Relaxed point defects in NaFeSe2O6 (Pna21)

Each is one defect in a periodic cell, named by the atoms that it adds and removes. Nearby atoms may have rearranged, and its site needn't be the most stable one. Unless it was free, the lattice is the bulk crystal's, which may come from another functional.

One Fe vacancy (Fe7Na8O48Se16, net moment 6 μB), relaxed in r2SCAN+U:
79
Lattice="0 5.2323 -7.6571 0 0 -15.3142 -13.7975 0 0" pbc="T T T"
Se -7.295 4.46 -21.711
O -10.603 2.792 -19.361
Fe -11.983 4.218 -19.4
Fe -5.128 3.644 -19.252
Na -8.309 2.924 -19.169
Na -1.662 4.526 -19.199
O -13.428 2.827 -18.733
O -6.795 4.767 -18.724
O -11.43 4.702 -17.525
Se -13.177 1.913 -17.362
O -7.899 1.462 -17.334
O -4.66 3.296 -17.293
Se -9.836 4.416 -16.976
Se -3.059 3.535 -16.748
O -10.089 2.948 -16.175
O -3.306 4.934 -15.832
O -9.908 0.336 -15.618
Fe -8.58 1.873 -15.485
O -2.982 2.369 -15.5
O -7.39 3.462 -15.391
O -0.483 4.357 -15.434
Fe -1.708 0.804 -15.328
Na -5.338 2.379 -15.179
Na -12.155 0.177 -14.821
O -7.009 0.749 -14.764
O -0.089 1.842 -14.67
Se -7.232 4.58 -14.091
Se -0.197 3.416 -14.004
O -12.355 3.776 -13.796
O -5.666 4.117 -13.575
O -9.18 2.234 -13.531
O -2.286 0.554 -13.442
Se -3.852 1.033 -12.969
O -10.807 0.272 -12.786
Se -10.712 1.975 -12.844
O -3.543 2.558 -12.304
O -6.314 2.07 -11.678
Fe -5.058 3.662 -11.655
O -3.979 0.039 -11.572
O -13.379 0.372 -11.647
Na -8.41 3.393 -11.523
Na -1.278 4.895 -11.419
O -10.604 2.535 -11.317
O -0.299 2.879 -11.264
O -6.652 4.728 -10.948
Se -13.579 1.582 -10.404
Se -6.486 1.039 -10.313
O -1.268 0.923 -9.758
O -8.049 1.564 -9.841
O -4.554 3.244 -9.732
O -11.932 4.748 -9.541
Se -10.056 4.523 -9.285
Se -2.946 3.502 -9.215
O -10.26 3.059 -8.524
O -3.183 4.986 -8.429
O -9.825 0.28 -7.997
Fe -8.629 1.892 -7.913
O -2.908 2.432 -7.874
Fe -1.694 0.779 -7.836
O -7.423 3.499 -7.816
Na -12.16 0.344 -7.72
Na -5.289 2.361 -7.639
O -0.497 4.43 -7.634
O -6.955 0.769 -7.319
O -0.068 1.864 -7.327
Se -0.374 3.253 -6.403
O -9.121 2.16 -6.046
O -12.58 3.583 -5.899
O -5.73 3.953 -5.898
O -2.077 0.753 -5.768
Se -3.675 1.107 -5.286
Se -10.453 1.457 -5.172
O -3.464 2.612 -4.499
O -9.659 0.327 -4.286
O -3.795 0.022 -3.959
O -6.216 1.983 -3.896
O -12.288 0.471 -2.9
Se -6.335 0.964 -2.511
O -0.885 1.171 -1.912
